Relaxed crystal structures

NiGaO(PO4) (C2/c), relaxed in r2SCAN:
{"group": "C2/c", "cell": {"a": 7.512, "b": 7.531, "c": 6.995, "beta": 121.26}, "sites": [["Ga", "4b", 0, 0.5, 0], ["Ni", "4c", 0.25, 0.25, 0], ["P", "4e", 0, 0.1234, 0.25], ["O", "4e", 0, 0.6059, 0.25], ["O", "8f", 0.0343, 0.2443, 0.095], ["O", "8f", 0.8092, 0.0014, 0.1293]]}

CuGaO(PO4) (C2/m), relaxed in r2SCAN:
{"group": "C2/m", "cell": {"a": 9.813, "b": 5.895, "c": 7.091, "beta": 115.29}, "sites": [["Cu", "4e", 0.25, 0.25, 0], ["Ga", "4i", 0.0691, 0, 0.2331], ["P", "4i", 0.1201, 0.5, 0.3191], ["O", "4i", 0.1381, 0, 0.0248], ["O", "4i", 0.1931, 0.5, 0.1628], ["O", "4i", 0.2369, 0.5, 0.5435], ["O", "8j", 1.0151, 0.2915, 0.2774]]}

NiGaO(PO4) (C2/m), relaxed in r2SCAN:
{"group": "C2/m", "cell": {"a": 9.439, "b": 6.085, "c": 7.562, "beta": 120.8}, "sites": [["Ni", "4e", 0.25, 0.25, 0], ["Ga", "4i", 0.0681, 0, 0.2207], ["P", "4i", 0.1174, 0.5, 0.2972], ["O", "4i", 0.1489, 0, 0.0443], ["O", "4i", 0.2055, 0.5, 0.1738], ["O", "4i", 0.2365, 0.5, 0.5274], ["O", "8j", 1.002, 0.2951, 0.2409]]}

ZnGaO(PO4) (C2/m), relaxed in r2SCAN:
{"group": "C2/m", "cell": {"a": 9.63, "b": 6.016, "c": 7.503, "beta": 119.55}, "sites": [["Zn", "4e", 0.25, 0.25, 0], ["Ga", "4i", 0.07, 0, 0.2244], ["P", "4i", 0.1196, 0.5, 0.3089], ["O", "4i", 0.1451, 0, 0.0379], ["O", "4i", 0.2064, 0.5, 0.1844], ["O", "4i", 0.2319, 0.5, 0.5386], ["O", "8j", 0.007, 0.2935, 0.2522]]}

FeGaO(PO4) (C2/m), relaxed in r2SCAN:
{"group": "C2/m", "cell": {"a": 9.788, "b": 6.003, "c": 7.566, "beta": 120.14}, "sites": [["Fe", "4e", 0.25, 0.25, 0], ["Ga", "4i", 0.0716, 0, 0.2265], ["P", "4i", 0.1197, 0.5, 0.3091], ["O", "4i", 0.1434, 0, 0.0399], ["O", "4i", 0.2049, 0.5, 0.1871], ["O", "4i", 0.2305, 0.5, 0.539], ["O", "8j", 0.0081, 0.2927, 0.2526]]}

MgGaO(PO4) (C2/m), relaxed in r2SCAN:
{"group": "C2/m", "cell": {"a": 9.54, "b": 6.101, "c": 7.615, "beta": 121.4}, "sites": [["Mg", "4e", 0.25, 0.25, 0], ["Ga", "4i", 0.0683, 0, 0.2178], ["P", "4i", 0.12, 0.5, 0.2972], ["O", "4i", 0.1502, 0, 0.0469], ["O", "4i", 0.2075, 0.5, 0.1762], ["O", "4i", 0.2383, 0.5, 0.5277], ["O", "8j", 0.0041, 0.2966, 0.238]]}
